Relaxed crystal structures

Na2AgGdBr6 (C2), relaxed in r2SCAN+rVV10:
{"group": "C2", "cell": {"a": 7.114, "b": 12.34, "c": 7.188, "beta": 110.39}, "sites": [["Na", "2a", 0, 0, 0], ["Na", "2b", 0, 0.8384, 0.5], ["Ag", "2a", 0, 0.3353, 0], ["Gd", "2a", 0, 0.6669, 0], ["Br", "4c", 0.2447, 0.828, 0.2471], ["Br", "4c", 0.2445, 0.5034, 0.2423], ["Br", "4c", 0.2436, 0.6702, 0.7608]]}

AgGdTe2 (P3m1), relaxed in r2SCAN+rVV10:
{"group": "P3m1", "cell": {"a": 4.497, "c": 7.229}, "sites": [["Gd", "1a", 0, 0, 0], ["Te", "1b", "1/3", "2/3", 0.25], ["Te", "1c", "2/3", "1/3", 0.7739], ["Ag", "1c", "2/3", "1/3", 0.3939]]}

AgGdS2 (I41md), relaxed in r2SCAN+rVV10:
{"group": "I4_1md", "cell": {"a": 5.452, "c": 11.868}, "sites": [["Gd", "4a", 0, 0, 0], ["Ag", "4a", 0, 0, 0.4647], ["S", "4a", 0, 0, 0.2346], ["S", "4a", 0, 0, 0.7691]]}

AgGd3O6 (P-1), relaxed in r2SCAN+rVV10:
{"group": "P-1", "cell": {"a": 3.637, "b": 5.581, "c": 7.024, "alpha": 89.46, "beta": 103.14, "gamma": 88.76}, "sites": [["Ag", "1a", 0, 0, 0], ["Gd", "1b", 0, 0, 0.5], ["Gd", "2i", 0.3866, 0.5298, 0.2336], ["O", "2i", 0.8671, 0.7964, 0.2073], ["O", "2i", 0.838, 0.3053, 0.1128], ["O", "2i", 0.4805, 0.2563, 0.4761]]}

GdAgGe (P-62m), relaxed in r2SCAN+rVV10:
{"group": "P-62m", "cell": {"a": 7.15, "c": 4.225}, "sites": [["Gd", "3g", 0.5843, 0, 0.5], ["Ag", "3f", 0.2492, 0, 0], ["Ge", "2c", "1/3", "2/3", 0], ["Ge", "1b", 0, 0, 0.5]]}

Gd3AgO5 (R3m), relaxed in r2SCAN+rVV10:
{"group": "R3m", "cell": {"a": 3.675, "c": 36.193}, "sites": [["Ag", "3a", 0, 0, 0], ["Gd", "3a", 0, 0, 0.4149], ["Gd", "3a", 0, 0, 0.1629], ["Gd", "3a", 0, 0, 0.5813], ["O", "3a", 0, 0, 0.0572], ["O", "3a", 0, 0, 0.7811], ["O", "3a", 0, 0, 0.5073], ["O", "3a", 0, 0, 0.2238], ["O", "3a", 0, 0, 0.9445]]}
